Relaxed point defects in LaZnAsO (P4/nmm)

Each is one defect in a periodic cell, named by the atoms that it adds and removes. Nearby atoms may have rearranged, and its site needn't be the most stable one. Unless it was free, the lattice is the bulk crystal's, which may come from another functional.

One O vacancy (As16La16O15Zn16, net moment 0.5 μB), relaxed in r2SCAN:
63
Lattice="-8.1792 -8.1792 0 8.1792 -8.1792 0 0 8.1792 9.1089" pbc="T T T"
Zn 1.028 -13.3 0.013
Zn 3.067 -11.266 0.022
Zn -1.022 -11.246 0
Zn -7.151 -9.193 0.013
Zn -3.073 -9.193 0.013
Zn -5.112 -7.157 0.003
Zn -3.073 -5.121 0.013
Zn -1.022 -3.067 0
Zn 3.067 -3.048 0.022
As -1.032 -13.295 1.526
As -1.013 -9.198 1.526
As 3.067 -9.204 1.53
As -1.013 -5.116 1.526
As 3.067 -5.11 1.53
As -1.032 -1.018 1.526
As -5.112 -9.177 1.568
As -5.112 -5.137 1.568
La 1.026 -11.252 3.332
La -2.986 -7.157 3.267
La 1.032 -7.157 3.325
La 5.103 -7.157 3.325
La -3.071 -3.072 3.332
La 1.026 -3.062 3.332
La 5.108 -3.062 3.332
La 0.941 1.022 3.267
O 1.021 -9.204 4.554
O -1.017 -7.157 4.552
O 3.067 -7.157 4.554
O -3.108 -5.153 4.554
O 1.021 -5.11 4.554
O 5.114 -5.11 4.554
O -5.112 -3.062 4.557
O -1.022 -3.067 4.554
O 3.067 -3.072 4.557
O 7.157 -3.067 4.554
O -3.065 -1.024 4.554
O 1.063 -0.982 4.554
O 5.071 -0.982 4.554
O -1.028 1.022 4.552
O 1.063 3.026 4.554
La -1.028 -9.198 5.777
La -1.028 -5.116 5.777
La 3.067 -5.121 5.784
La -5.112 -5.031 5.842
La 3.067 -1.104 5.842
La -5.112 -1.013 5.784
La -1.017 -1.019 5.777
La -1.017 3.063 5.777
As 1.047 1.022 7.541
As 5.087 1.022 7.541
As 1.02 -7.157 7.579
As -3.071 -3.058 7.582
As 1.026 -3.077 7.582
As 5.108 -3.077 7.582
As -3.065 1.022 7.579
As 1.026 5.121 7.582
Zn 1.031 -1.017 9.096
Zn 5.103 -1.017 9.096
Zn -1.003 1.022 9.086
Zn 3.067 1.022 9.106
Zn 7.137 1.022 9.086
Zn 1.031 3.062 9.096
Zn 5.103 3.062 9.096
